Relaxed surfaces of BSi11Nb11V (Imm2)

Miller indices refer to the conventional cell with roughly a = 7.4 Å, b = 10.4 Å, c = 9.3 Å. A slab's termination, or an adsorbate's site, needn't be the most stable one. Unless it was free, the lattice is the bulk crystal's, which may come from another functional.

A (110) slab (4 B, 44 Nb, 44 Si and 4 V atoms), relaxed in r2SCAN:
96
Lattice="9.2961 0 0 0 12.7357 0 0 0 26.8176" pbc="T T F"
Si 8.546 8.439 7.444
Si 0.703 4.554 7.834
V 6.16 8.851 7.825
Si 5.358 11.105 7.766
Si 4.112 7.254 8.059
Si 8.62 0.824 8.178
Nb 3.235 4.857 8.314
Nb 7.891 11.061 8.264
Nb 6.089 0.808 8.626
Nb 1.45 7.191 8.567
Si 5.243 3.285 8.776
Si 0.76 9.727 8.752
Nb 7.919 3.31 9.028
Nb 3.395 9.648 9.022
Si 8.512 5.881 9.086
Si 3.831 12.248 9.138
Nb 5.922 5.68 9.486
Nb 1.258 12.129 9.524
Si 0.811 1.933 9.614
Si 5.371 8.156 9.939
Nb 7.965 8.315 10.036
Nb 3.36 1.92 10.094
Nb 1.478 4.301 10.431
Nb 6.098 10.668 10.443
B 4.017 4.271 10.493
B 8.664 10.648 10.452
Nb 7.929 0.313 10.829
Nb 3.306 6.667 10.761
Si 0.69 6.716 10.936
Si 5.338 0.33 10.989
Nb 5.954 2.844 11.387
Si 8.6 2.781 11.4
Nb 1.283 9.214 11.384
Si 3.888 9.155 11.48
Nb 7.922 5.269 11.755
Nb 3.275 11.651 11.777
Si 5.297 5.293 11.901
Si 0.636 11.671 11.891
Nb 1.305 1.427 12.388
Nb 5.958 7.786 12.426
Si 3.885 1.347 12.54
Si 8.54 7.694 12.512
Nb 3.311 3.888 12.828
Nb 7.957 10.221 12.756
Si 0.743 3.969 12.907
Si 5.397 10.361 12.922
Si 8.421 0.031 13.432
V 5.925 0.086 13.439
V 1.277 6.412 13.379
Si 3.773 6.467 13.386
Si 5.391 2.529 13.911
Si 0.749 8.873 13.896
Nb 7.959 2.609 13.99
Nb 3.309 9.012 14.061
Si 8.533 5.151 14.277
Si 3.892 11.54 14.306
Nb 5.953 5.071 14.43
Nb 1.31 11.448 14.392
Si 0.649 1.205 14.917
Si 5.284 7.563 14.926
Nb 7.923 7.583 15.04
Nb 3.274 1.229 15.063
Si 8.536 10.078 15.338
Nb 1.305 3.654 15.43
Si 3.952 3.716 15.418
Nb 5.931 10.02 15.433
Si 0.69 6.168 15.829
Si 5.338 12.518 15.881
Nb 3.281 6.185 15.989
Nb 7.954 12.566 16.056
B 8.665 2.227 16.325
Nb 6.126 2.197 16.387
Nb 1.45 8.565 16.375
B 4.016 8.586 16.366
Nb 8.008 4.577 16.723
Nb 3.317 10.919 16.782
Si 0.723 11.078 16.879
Si 5.46 4.565 17.204
Nb 1.274 0.818 17.331
Nb 5.906 7.105 17.294
Si 3.864 0.617 17.732
Si 8.479 6.985 17.679
Nb 3.271 3.188 17.79
Nb 8.043 9.586 17.796
Si 0.595 3.213 18.042
Si 5.408 9.507 18.066
Nb 1.441 5.69 18.192
Nb 6.098 12.043 18.251
Nb 7.883 1.641 18.503
Si 3.972 5.674 18.64
Nb 3.243 8.173 18.554
Si 8.76 11.98 18.758
Si 5.351 1.944 18.983
V 1.512 10.383 18.992
Si 0.71 8.128 19.051
Si 3.897 10.795 19.373

A (110) slab (2 B, 22 Nb, 22 Si and 2 V atoms), relaxed in r2SCAN with the first 19 atoms held:
48
Lattice="7.8838 0 0 -2.4031 7.5086 0 0 0 26.3037" pbc="T T F"
Si 2.879 4.579 10.941
Nb 1.217 6.501 11.425
Si 5.217 1.033 11.487
Nb 2.826 2.03 11.794
Si -1.166 7.427 11.847
Nb -0.391 1.909 12.428
Si 1.217 3.959 12.493
Nb -1.163 4.969 12.734
Si 5.095 2.962 12.895
V 3.448 4.835 13.409
Si 4.93 6.864 13.409
Si 1.163 5.832 13.923
Nb 4.982 0.484 14.083
Si 3.295 2.443 14.325
Nb 1.832 0.286 14.389
Si 7.324 1.23 14.97
Nb 0.967 3.386 15.024
Si -0.712 5.36 15.331
Nb 5.716 3.218 15.393
Si 0.611 4.417 7.42
Si 4.481 3.401 7.725
V 6.769 2.705 7.811
Si 6.891 0.079 8.087
Nb 6.017 5.415 8.246
Nb 2.914 5.438 8.548
Si 0.485 6.375 8.75
Nb 4.513 0.947 9.01
Si 2.708 2.85 9.158
Nb 1.296 0.701 9.495
Si 6.863 1.67 9.93
Nb 0.407 3.846 10.009
Nb 5.262 3.741 10.421
B -1.065 5.794 10.429
Nb 4.468 6.62 10.76
Si 3.33 4.207 15.843
Nb 4.841 6.315 16.022
B 5.729 0.79 16.363
Nb 1.829 6.247 16.392
Nb 3.444 1.661 16.743
Si -0.498 7.108 17.12
Nb 0.126 1.478 17.345
Si 1.779 3.477 17.707
Nb -0.634 4.538 17.751
Si 5.661 2.406 18.027
Nb 4.135 4.566 18.188
Nb 3.33 7.362 18.528
Si 5.726 6.556 18.689
Si 1.608 5.47 18.958

A (231) slab (5 B, 55 Nb, 55 Si and 5 V atoms), relaxed in r2SCAN with the first 35 atoms held:
120
Lattice="7.8838 0 0 0.3863 18.5492 0 0 0 25.5292" pbc="T T F"
Si 1.957 10.714 10.695
Nb 3.749 12.726 10.718
B 5.842 1.263 10.755
Si 1.796 4.41 10.825
Si 5.803 7.496 10.83
Si 7.429 1.332 12.263
Si 3.671 4.421 12.31
Si 7.791 13.676 12.288
Si 7.603 7.469 12.351
Si 3.745 10.688 12.354
Si 3.87 16.763 12.373
Nb 1.937 2.413 12.506
V 5.956 5.531 12.473
Nb 2.117 8.617 12.451
Nb 6.129 11.701 12.454
Nb 2.301 14.685 12.514
Nb 6.207 17.864 12.508
Nb 5.087 2.325 12.859
Nb 5.303 14.675 12.904
Nb 1.458 17.824 12.912
Si 7.438 3.611 13.131
Si 3.726 6.657 13.055
Nb 5.334 8.708 13.09
Si 7.725 9.751 13.057
Nb 1.516 11.823 13.11
Nb 1.346 5.623 13.154
B 3.825 12.71 13.192
Si 3.4 0.394 13.266
Si 7.663 15.857 13.261
Si 5.388 6.574 14.724
Si 5.412 12.778 14.699
Si 1.655 15.868 14.747
Si 5.2 0.367 14.788
Si 1.342 3.586 14.791
Si 1.467 9.661 14.81
Si 0.314 0.049 7.309
Si 4.403 9.269 7.275
Si 4.538 15.542 7.291
Si 4.19 3.079 7.354
Si 0.349 6.379 7.383
Si 0.506 12.361 7.375
Nb 6.663 4.272 7.847
Nb 2.713 7.379 7.828
Nb 2.928 13.565 7.831
Si 0.364 2.281 7.917
Si 4.303 5.381 7.938
Nb 6.85 10.291 7.854
Si 0.568 14.643 7.942
Nb 6.928 16.674 7.867
V 2.656 1.165 7.969
Si 4.437 11.521 7.978
Si 4.564 17.825 7.992
Nb 1.895 4.362 8.247
B 0.443 8.371 8.243
Nb 2.002 10.392 8.189
Nb 6.065 13.604 8.19
Nb 2.212 16.694 8.22
Nb 5.83 1.297 8.325
Nb 5.97 7.43 8.281
Si 1.84 2.267 9.883
Si 1.933 8.445 9.896
Si 6.038 11.535 9.873
Si 2.081 14.558 9.919
Si 6.125 17.808 9.95
Nb 0.259 0.256 10.044
Si 5.829 5.319 9.958
V 0.481 12.622 10.038
Nb 4.528 15.718 10.047
Nb 4.286 3.226 10.087
Nb 0.338 6.415 10.079
Nb 4.356 9.527 10.059
Nb 7.314 3.239 10.425
Nb 3.474 6.398 10.429
Nb 7.491 9.47 10.43
Nb 7.692 15.761 10.531
Nb 3.465 0.331 10.56
Si 6.108 13.736 10.679
Si 2.194 16.805 10.714
Nb 7.59 1.509 14.95
Nb 3.706 4.613 14.966
Nb 7.786 7.595 14.997
Nb 3.831 10.755 15.013
Nb 7.815 13.848 15.008
V 3.947 16.999 15.028
Nb 3.096 13.833 15.334
Nb 2.94 7.602 15.393
Nb 6.987 10.78 15.414
Nb 2.881 1.592 15.514
Si 5.312 2.632 15.529
Nb 6.977 4.693 15.512
Si 5.481 15.01 15.496
Nb 7.171 17.025 15.47
Si 1.721 18.083 15.515
B 1.429 5.644 15.611
Si 5.395 8.749 15.629
Si 1.495 11.837 15.66
V 1.423 9.812 17.215
Nb 5.435 12.935 17.249
Nb 5.245 0.484 17.297
Nb 1.297 3.66 17.285
Nb 5.336 6.703 17.278
Nb 1.526 16.047 17.259
Si 2.926 5.671 17.379
Si 6.824 2.553 17.549
Si 7.007 8.77 17.529
Si 3.187 18.061 17.542
Nb 0.368 0.444 17.632
Nb 0.597 6.695 17.554
Si 3.021 11.823 17.571
Si 7.05 15.065 17.605
Nb 4.751 16.116 17.575
Nb 4.468 3.668 17.654
Nb 4.606 9.867 17.673
Nb 0.679 13.02 17.66
B 7.063 17.156 17.805
Si 2.917 7.94 18.111
Si 3.114 14.134 18.106
Si 2.828 1.748 18.241
Si 7.011 11.018 18.168
Si 6.852 4.804 18.262

A (001) slab (3 B, 33 Nb, 33 Si and 3 V atoms), relaxed in r2SCAN with the first 24 atoms held:
72
Lattice="7.3904 0 0 0 10.3721 0 0 0 27.4459" pbc="T T F"
Si 1.917 5.186 12.038
Si 5.473 5.186 12.038
Si 1.864 1.684 12.123
Si 5.526 1.684 12.123
Si 1.864 8.688 12.123
Si 5.526 8.688 12.123
V 3.695 0 12.664
Nb 3.695 3.419 12.695
Nb 0 3.497 12.686
Nb 0 6.876 12.686
Nb 3.695 6.953 12.695
Nb 0 0 12.823
Nb 1.658 1.697 14.702
Nb 5.733 1.697 14.702
Nb 1.983 5.186 14.68
Nb 5.408 5.186 14.68
Nb 1.658 8.675 14.702
Nb 5.733 8.675 14.702
Si 3.695 0 15.177
Si 3.695 3.312 15.284
Si 0 3.607 15.29
Si 0 6.765 15.29
Si 3.695 7.06 15.284
B 0 0 15.408
Si 1.858 0 7.4
Si 5.533 0 7.4
Si 1.8 3.554 7.433
Si 5.59 3.554 7.433
Si 1.8 6.818 7.433
Si 5.59 6.818 7.433
Nb 0 1.757 8.044
Nb 3.695 1.781 8.035
Nb 0 8.615 8.044
Nb 3.695 8.591 8.035
V 0 5.186 8.149
Nb 3.695 5.186 8.252
Nb 1.734 0 10.02
Nb 5.657 0 10.02
Nb 2.028 3.503 10.045
Nb 5.363 3.503 10.045
Nb 2.028 6.869 10.045
Nb 5.363 6.869 10.045
Si 3.695 1.6 10.628
Si 0 1.865 10.611
Si 0 5.186 10.566
Si 0 8.507 10.611
Si 3.695 8.772 10.628
B 3.695 5.186 10.766
Si 1.789 0 16.697
Si 5.601 0 16.697
Si 1.825 3.485 16.781
Si 5.565 3.485 16.781
Si 1.825 6.887 16.781
Si 5.565 6.887 16.781
V 0 5.186 17.32
Nb 3.695 5.186 17.311
Nb 0 1.743 17.35
Nb 3.695 1.689 17.356
Nb 0 8.629 17.35
Nb 3.695 8.683 17.356
Nb 1.811 0 19.321
Nb 5.579 0 19.321
Nb 1.957 3.534 19.35
Nb 5.433 3.534 19.35
Nb 1.957 6.838 19.35
Nb 5.433 6.838 19.35
B 3.695 5.186 19.564
Si 0 1.794 19.947
Si 0 5.186 19.885
Si 0 8.578 19.947
Si 3.695 1.742 20.004
Si 3.695 8.631 20.004

A (121) slab (3 B, 33 Nb, 33 Si and 3 V atoms), relaxed in r2SCAN with the first 28 atoms held:
72
Lattice="7.8838 0 0 -2.0168 11.7033 0 0 0 26.2893" pbc="T T F"
Nb 0.497 3.156 11.073
Si 2.857 4.387 11.176
Nb 1.322 0.154 11.252
Si 4.806 10.845 11.365
B 6.903 1.294 11.763
Nb 4.593 0.41 11.868
Nb 3.178 8.84 11.891
Si 0.78 7.697 12.032
Si 0.902 10.076 12.248
Nb -1.489 9.062 12.497
Si 4.732 4.707 12.626
V -0.866 5.826 12.554
Si 4.786 7.048 12.89
Si 0.606 1.675 13.223
Nb 2.998 2.783 13.236
Nb 2.406 6.058 13.202
Nb 6.147 2.771 13.6
Si 0.615 4.086 13.598
Nb 4.865 11.456 13.883
Si 2.528 10.352 13.98
Nb 0.116 11.502 14.286
Si 4.46 0.967 14.4
Si 6.448 7.315 14.54
Nb 0.959 8.348 14.551
Nb 3.96 8.42 14.934
Si -1.563 9.651 15.038
Nb 4.786 5.417 15.113
Si 2.403 4.406 15.227
Si 1.347 5.601 7.429
Nb 3.706 6.541 7.697
Si 5.215 2.361 8.067
Si 5.365 4.736 8.143
Nb -0.877 6.799 8.165
B 1.386 7.516 8.191
Nb -0.178 3.642 8.333
Si -0.739 11.096 8.596
Nb 2.939 3.811 8.673
Si 1.388 1.7 8.798
V 3.619 0.621 9.001
Si 3.006 8.229 9.29
Nb 6.862 0.825 9.38
Nb 5.47 9.256 9.463
Si 3.108 10.564 9.594
Nb 0.672 9.267 9.77
Nb 1.382 6.158 10.098
Si 6.864 5.102 10.175
Nb 4.494 6.27 10.367
Si -1.046 7.422 10.58
Si 2.907 2.076 10.711
Nb 5.331 3.064 10.708
B 2.502 6.568 15.59
Nb 0.178 5.667 15.699
Nb 0.794 2.399 15.803
Si 6.261 1.24 15.862
Si 6.409 3.625 16.085
Nb 3.967 2.589 16.322
V 2.562 11.055 16.388
Si 0.215 9.927 16.733
Si 2.349 0.508 16.842
Nb 5.771 11.23 16.902
Nb 6.411 7.929 17.009
Si 4.02 6.964 17.29
Nb 1.711 7.996 17.283
Si 4.047 9.33 17.569
Nb 2.408 4.964 17.654
Nb 5.559 5.052 17.969
Si 0.039 3.99 18.099
Nb 6.291 2.019 18.201
Si 0.074 6.317 18.371
Nb 1.609 2.105 18.549
Si 3.968 0.881 18.565
Si 3.963 3.253 18.943
